Relaxed structures from a DFT study of B on Ga's site next to interstitial Ga in GaN (P63mc)

They can include metastable forms, forms that only their symmetry keeps from distorting, and reference structures, such as a clean host or a free molecule. Many lattices were held, and may come from another functional. Learned potentials proposed many of the starting structures, and made any amorphous part.

A supercell with the defect (1 B, 78 Ga and 78 N atoms, charge +1), relaxed in r2SCAN:
157
Lattice="11.1438 -2.7574 5.1846 -1.592 -8.2721 10.3692 6.3679 -5.5148 -10.3692" pbc="T T T"
N 7.947 -6.43 -8.41
Ga 6.351 -7.356 -7.79
N 6.356 -7.366 -5.841
N 9.568 -7.367 -5.835
N 12.734 -7.338 -5.789
N 4.787 -4.604 -5.823
Ga 6.364 -9.197 -5.186
Ga 9.544 -9.198 -5.174
Ga 7.961 -6.476 -5.247
Ga 4.778 -6.438 -5.183
Ga 11.138 -6.429 -5.173
N 7.969 -6.501 -3.297
N 6.364 -9.2 -3.233
N 9.556 -9.212 -3.228
N 12.737 -9.196 -3.233
N 15.909 -9.191 -3.24
N 4.781 -6.429 -3.226
N 11.144 -6.435 -3.219
N 3.187 -3.674 -3.231
N 6.388 -3.689 -3.219
Ga 8.035 -4.64 -2.908
Ga 4.77 -10.115 -2.596
Ga 7.958 -10.116 -2.592
Ga 11.153 -10.126 -2.596
Ga 14.326 -10.115 -2.592
Ga 6.365 -7.362 -2.613
Ga 9.568 -7.381 -2.596
Ga 12.745 -7.36 -2.594
Ga 15.92 -7.356 -2.593
Ga 4.77 -4.594 -2.582
N 8.623 -4.979 -0.97
N 6.366 -7.347 -0.651
N 6.354 -12.86 -0.638
N 11.183 -10.15 -0.646
N 4.768 -10.114 -0.644
N 7.953 -10.103 -0.638
N 14.339 -10.12 -0.639
N 9.631 -7.467 -0.641
N 12.762 -7.368 -0.641
N 3.19 -7.347 -0.637
N 4.652 -4.58 -0.629
N 11.287 -4.607 -0.642
N 3.155 -1.825 -0.629
B 7.598 -4.387 -0.497
Ga 11.159 -11.972 0
Ga 14.329 -11.954 0
Ga 4.765 -11.949 0.004
Ga 7.936 -11.933 0.005
Ga 9.596 -9.277 0.005
Ga 3.185 -9.185 -0.001
Ga 6.349 -9.208 -0.006
Ga 12.752 -9.204 0
Ga 8.029 -6.702 0.041
Ga 11.18 -6.454 -0.005
Ga 4.767 -6.416 0.014
Ga 14.343 -6.439 0
Ga 3.079 -3.663 0.009
Ga 1.565 -0.905 0.006
Ga 6.022 -3.48 0.158
N 11.149 -11.952 1.95
N 6.367 -9.181 1.944
N 7.961 -6.435 1.941
N 11.144 -6.434 1.945
N 9.552 -3.682 1.943
N 9.534 -14.69 1.956
N 4.774 -11.946 1.957
N 7.952 -11.94 1.959
N 14.329 -11.949 1.952
N 3.194 -9.187 1.95
N 9.56 -9.197 1.953
N 12.741 -9.195 1.952
N 1.594 -6.431 1.953
N 4.774 -6.423 1.961
N 3.155 -3.674 1.958
N 6.289 -3.632 2.059
Ga 6.363 -12.864 2.595
Ga 9.552 -12.854 2.586
Ga 12.739 -12.865 2.594
Ga 4.779 -10.106 2.591
Ga 7.959 -10.096 2.581
Ga 11.153 -10.116 2.595
Ga 14.331 -10.111 2.594
Ga 3.18 -7.354 2.594
Ga 6.354 -7.351 2.6
Ga 9.566 -7.36 2.601
Ga 12.736 -7.358 2.586
Ga 1.57 -4.596 2.599
Ga 4.721 -4.602 2.644
Ga 7.928 -4.58 2.57
Ga 11.156 -4.606 2.605
Ga 3.176 -1.835 2.587
Ga 6.347 -1.79 2.646
N 14.32 -15.626 4.546
N 9.572 -12.872 4.532
N 12.745 -12.867 4.544
N 1.647 -10.119 4.543
N 4.795 -10.11 4.545
N 7.967 -10.092 4.528
N 11.146 -10.113 4.545
N 3.186 -7.354 4.548
N 6.363 -7.354 4.546
N 9.532 -7.352 4.542
N 12.68 -7.359 4.535
N 1.587 -4.595 4.548
N 7.947 -4.594 4.522
N 11.127 -4.594 4.547
N 6.379 -12.873 4.562
N 4.763 -4.606 4.578
Ga 7.999 -11.928 5.124
Ga 12.738 -14.698 5.198
Ga 4.771 -11.943 5.165
Ga 11.157 -11.95 5.183
Ga 3.211 -9.188 5.191
Ga 6.378 -9.191 5.187
Ga 9.558 -9.189 5.182
Ga 12.733 -9.192 5.185
Ga 1.597 -6.43 5.186
Ga 4.773 -6.443 5.198
Ga 7.947 -6.429 5.181
Ga 11.111 -6.434 5.184
Ga 6.36 -3.675 5.184
Ga 9.534 -3.676 5.18
N 12.741 -14.704 7.145
N 8.023 -11.928 7.072
N 11.167 -11.948 7.133
N 3.186 -9.197 7.143
N 6.369 -9.204 7.144
N 9.557 -9.191 7.135
N 4.779 -6.451 7.145
N 1.588 -6.438 7.137
N 7.953 -6.436 7.133
N 11.13 -6.435 7.132
Ga 9.588 -12.87 7.771
Ga 12.755 -12.867 7.777
Ga 1.594 -10.111 7.787
Ga 4.774 -10.108 7.791
Ga 7.968 -10.11 7.758
Ga 11.15 -10.112 7.772
Ga -0.002 -7.351 7.779
Ga 3.179 -7.351 7.778
Ga 6.371 -7.362 7.782
Ga 9.544 -7.352 7.772
N 7.963 -10.121 9.72
N 11.153 -10.109 9.729
N 4.704 -10.015 9.742
N 6.381 -7.377 9.733
N 9.551 -7.354 9.724
N 3.161 -7.308 9.728
Ga 8.229 -11.884 10.412
Ga 11.24 -11.94 10.381
Ga 6.356 -9.205 10.385
Ga 9.568 -9.176 10.365
Ga 3.119 -9.116 10.377
N 11.148 -11.947 12.329
N 6.359 -9.198 12.332
N 9.545 -9.198 12.317
Ga 7.952 -10.103 12.971
